Relaxed structures from a DFT study of a free-standing (001) film of 6 cation layers cut from brookite (Pbca) TiO2; indexed on a 9.2 × 5.4 × 5.1 Å cell, with 5 H2O taken up on each face per 50 Å² cell

They can include metastable forms, forms that only their symmetry keeps from distorting, and reference structures, such as a clean host or a free molecule. Many lattices were held, and may come from another functional. Learned potentials proposed many of the starting structures, and made any amorphous part.

A film (20 H, 58 O and 24 Ti atoms), relaxed in r2SCAN+rVV10:
102
Lattice="5.4414 0 0 0 9.1668 0 0 0 34.9" pbc="T T F"
H 1.867 8.872 7.013
O 1.799 9.097 7.944
H 0.813 0.037 8.132
H 4.098 0.569 8.088
O 4.749 0.154 8.662
O 1.69 4.864 8.892
H 0.755 5.128 8.92
H 2.351 7.933 9.047
H 2.557 1.452 9.172
H 2.122 5.715 9.153
O 3.154 2.1 9.582
O 0.472 2.581 9.69
H 5.224 3.265 9.657
H 3.579 7.071 9.693
O 2.572 7.255 9.741
O 5.017 6.634 9.928
H 0.041 7.487 9.923
Ti 4.932 1.01 10.383
Ti 2.203 3.495 10.522
O 3.661 4.518 10.668
O 0.872 9.1 10.679
O 3.568 0.088 11.377
O 0.85 4.532 11.448
Ti 4.801 5.692 11.593
Ti 2.099 8.079 11.704
O 4.849 2.104 12.146
O 2.137 2.506 12.158
O 3.276 6.645 12.443
O 0.58 7.088 12.497
Ti 3.327 1.25 13.006
Ti 0.508 3.375 13.036
O 4.623 4.669 13.294
O 1.939 9.082 13.257
O 4.638 0.093 13.954
O 1.9 4.494 13.971
Ti 3.225 5.752 14.165
Ti 0.498 7.953 14.184
O 3.337 2.12 14.7
O 0.615 2.46 14.711
O 4.829 6.7 15.072
O 2.119 7.058 15.058
Ti 4.939 1.172 15.603
Ti 2.207 3.399 15.604
O 3.531 4.676 15.832
O 0.821 9.072 15.831
O 3.537 0.089 16.509
O 0.81 4.487 16.514
Ti 4.921 5.755 16.746
Ti 2.206 7.979 16.736
O 4.841 2.112 17.27
O 2.12 2.468 17.276
O 3.32 6.692 17.629
O 0.601 7.049 17.628
Ti 3.242 1.173 18.153
Ti 0.515 3.397 18.167
O 4.625 4.673 18.392
O 1.911 9.071 18.387
O 4.631 0.093 19.069
O 1.9 4.489 19.071
Ti 3.225 5.755 19.3
Ti 0.513 7.982 19.296
O 3.332 2.113 19.832
O 0.602 2.471 19.84
O 4.825 6.705 20.205
O 2.107 7.045 20.188
Ti 4.938 1.166 20.736
Ti 2.222 3.368 20.717
O 3.525 4.674 20.947
O 0.82 9.075 20.932
O 3.538 0.084 21.608
O 0.782 4.496 21.643
Ti 4.837 5.829 21.896
Ti 2.211 7.954 21.866
O 2.142 2.505 22.405
O 4.886 2.062 22.457
O 0.586 7.085 22.747
O 3.313 6.685 22.753
Ti 0.623 3.491 23.197
Ti 3.364 1.103 23.308
O 4.597 4.671 23.525
O 1.871 9.114 23.454
O 1.851 4.514 24.222
O 4.503 9.1 24.234
Ti 0.52 8.075 24.38
Ti 3.232 5.59 24.518
O 3.145 2.046 24.975
H 2.679 2.899 24.979
H 4.581 2.484 25.205
O 0.148 2.669 25.157
O 2.248 7.161 25.212
O 5.009 6.683 25.323
H 2.938 7.844 25.254
H 0.164 6.035 25.732
H 0.595 1.125 25.751
H 0.37 3.346 25.852
O 1.036 0.279 26.01
H 1.968 0.553 25.972
O 3.415 4.736 26.24
H 1.908 4.611 26.77
H 4.065 5.15 26.815
O 0.923 4.501 26.958
H 0.856 4.267 27.887

A film (20 H, 58 O and 24 Ti atoms), relaxed in r2SCAN+rVV10:
102
Lattice="5.4414 0 0 0 9.1668 0 0 0 33.9" pbc="T T F"
H 1.863 8.871 7.001
O 1.797 9.099 7.932
H 0.811 0.037 8.121
H 4.092 0.563 8.077
O 4.745 0.152 8.652
O 1.679 4.865 8.884
H 0.748 5.144 8.927
H 2.351 7.936 9.037
H 2.126 5.709 9.139
H 2.558 1.459 9.158
O 3.156 2.104 9.571
H 5.226 3.258 9.63
O 0.474 2.577 9.679
H 3.578 7.072 9.682
O 2.571 7.258 9.73
O 5.017 6.63 9.914
H 0.042 7.482 9.907
Ti 4.928 1.008 10.372
Ti 2.198 3.495 10.513
O 3.654 4.522 10.659
O 0.869 9.099 10.668
O 3.564 0.089 11.366
O 0.844 4.532 11.437
Ti 4.795 5.692 11.583
Ti 2.096 8.078 11.694
O 4.846 2.106 12.135
O 2.134 2.507 12.148
O 3.273 6.648 12.434
O 0.577 7.089 12.487
Ti 3.324 1.25 12.994
Ti 0.503 3.377 13.025
O 1.937 9.083 13.247
O 4.619 4.671 13.284
O 4.636 0.095 13.942
O 1.897 4.497 13.959
Ti 3.22 5.755 14.157
Ti 0.496 7.956 14.173
O 3.336 2.123 14.687
O 0.613 2.462 14.7
O 4.826 6.704 15.061
O 2.115 7.06 15.05
Ti 4.935 1.176 15.591
Ti 2.207 3.401 15.592
O 3.528 4.68 15.822
O 0.816 9.074 15.822
O 3.532 0.092 16.497
O 0.808 4.492 16.502
Ti 4.92 5.762 16.736
Ti 2.196 7.984 16.729
O 4.839 2.117 17.255
O 2.118 2.47 17.261
O 3.317 6.696 17.619
O 0.598 7.052 17.623
Ti 3.239 1.172 18.141
Ti 0.515 3.403 18.148
O 4.625 4.678 18.381
O 1.912 9.071 18.383
O 4.636 0.097 19.052
O 1.9 4.494 19.059
Ti 3.227 5.763 19.286
Ti 0.506 7.981 19.3
O 3.334 2.12 19.813
O 0.608 2.472 19.821
O 4.817 6.709 20.198
O 2.105 7.044 20.187
Ti 4.941 1.178 20.718
Ti 2.221 3.369 20.696
O 3.529 4.673 20.934
O 0.806 9.071 20.939
O 3.514 0.087 21.579
O 0.797 4.514 21.637
Ti 4.807 5.817 21.899
Ti 2.207 7.938 21.868
O 4.875 2.102 22.403
O 2.132 2.501 22.381
O 0.577 7.075 22.739
O 3.294 6.675 22.764
Ti 0.62 3.501 23.172
Ti 3.352 1.097 23.256
O 4.603 4.678 23.511
O 1.905 9.084 23.501
O 4.59 0.037 24.12
O 1.857 4.455 24.279
Ti 0.501 8.068 24.345
Ti 3.221 5.572 24.576
O 3.161 2.075 24.928
H 2.68 2.922 24.856
H 4.589 2.408 25.113
O 0.15 2.655 25.163
O 4.832 6.81 25.305
O 2.099 7.044 25.283
H 0.114 3.455 25.716
H 2.711 7.688 25.681
H 0.688 1.039 25.9
H 5.286 6.23 25.928
O 0.767 0.098 26.164
H 3.376 0.878 26.227
O 3.806 4.707 26.165
H 1.638 0.002 26.611
H 3.207 4.093 26.599
O 3.312 0.158 26.888
H 4.191 8.922 26.899

A film (20 H, 58 O and 24 Ti atoms), relaxed in r2SCAN+rVV10:
102
Lattice="5.4414 0 0 0 9.1668 0 0 0 34" pbc="T T F"
H 3.916 4.233 7.024
H 1.115 4.387 7.186
O 4.828 4.523 7.164
O 1.979 4.525 7.631
H 4.776 5.264 7.816
H 2.043 5.487 7.763
H 3.528 8.757 7.769
O 4.462 8.867 7.982
H 5.413 3.12 8.228
H 2.589 1.435 8.411
H 4.705 7.959 8.351
O 3.26 2.071 8.695
O 0.537 2.457 8.68
H 0.657 6.719 8.905
O 5.121 6.541 8.973
O 2.252 6.997 9.075
H 2.709 6.17 9.332
Ti 4.921 1.087 9.598
Ti 2.179 3.449 9.643
O 0.914 0.037 9.767
O 3.485 4.642 9.828
O 0.785 4.477 10.442
O 3.552 0.066 10.505
Ti 4.792 5.734 10.687
Ti 2.059 8.067 10.667
O 4.858 2.08 11.223
O 2.141 2.481 11.239
O 3.319 6.676 11.591
O 0.583 7.079 11.578
Ti 0.52 3.397 12.134
Ti 3.268 1.158 12.151
O 4.643 4.664 12.372
O 1.913 9.081 12.385
O 1.911 4.487 13.03
O 4.633 0.084 13.05
Ti 3.236 5.78 13.254
Ti 0.523 7.959 13.262
O 3.335 2.112 13.802
O 0.61 2.458 13.787
O 4.833 6.693 14.159
O 2.111 7.045 14.159
Ti 4.941 1.173 14.699
Ti 2.213 3.403 14.685
O 3.532 4.671 14.921
O 0.816 9.068 14.928
O 3.536 0.087 15.601
O 0.811 4.485 15.597
Ti 4.921 5.754 15.829
Ti 2.202 7.98 15.837
O 4.844 2.11 16.359
O 2.122 2.467 16.359
O 3.322 6.69 16.718
O 0.601 7.045 16.721
Ti 3.241 1.176 17.241
Ti 0.52 3.399 17.254
O 4.628 4.67 17.481
O 1.912 9.07 17.479
O 4.633 0.092 18.157
O 1.903 4.486 18.158
Ti 3.229 5.753 18.388
Ti 0.511 7.978 18.387
O 3.333 2.112 18.92
O 0.605 2.468 18.926
O 4.825 6.703 19.294
O 2.109 7.042 19.275
Ti 4.94 1.165 19.822
Ti 2.223 3.366 19.805
O 3.526 4.671 20.035
O 0.821 9.072 20.021
O 3.54 0.082 20.695
O 0.783 4.492 20.731
Ti 4.838 5.825 20.985
Ti 2.214 7.952 20.953
O 4.888 2.059 21.545
O 2.144 2.502 21.493
O 3.316 6.682 21.84
O 0.589 7.08 21.833
Ti 0.625 3.487 22.285
Ti 3.367 1.1 22.395
O 1.873 9.111 22.542
O 4.599 4.668 22.613
O 1.853 4.512 23.31
O 4.505 9.094 23.319
Ti 0.523 8.071 23.466
Ti 3.234 5.586 23.607
O 3.15 2.042 24.063
H 2.685 2.895 24.068
O 0.153 2.665 24.243
H 4.586 2.479 24.292
O 2.253 7.16 24.296
H 2.943 7.843 24.329
O 5.014 6.679 24.409
H 0.601 1.123 24.834
H 0.169 6.03 24.816
H 0.375 3.34 24.939
O 1.034 0.273 25.097
H 1.968 0.538 25.07
O 3.418 4.733 25.328
H 1.912 4.605 25.859
H 4.07 5.146 25.902
O 0.927 4.494 26.047
H 0.86 4.26 26.976
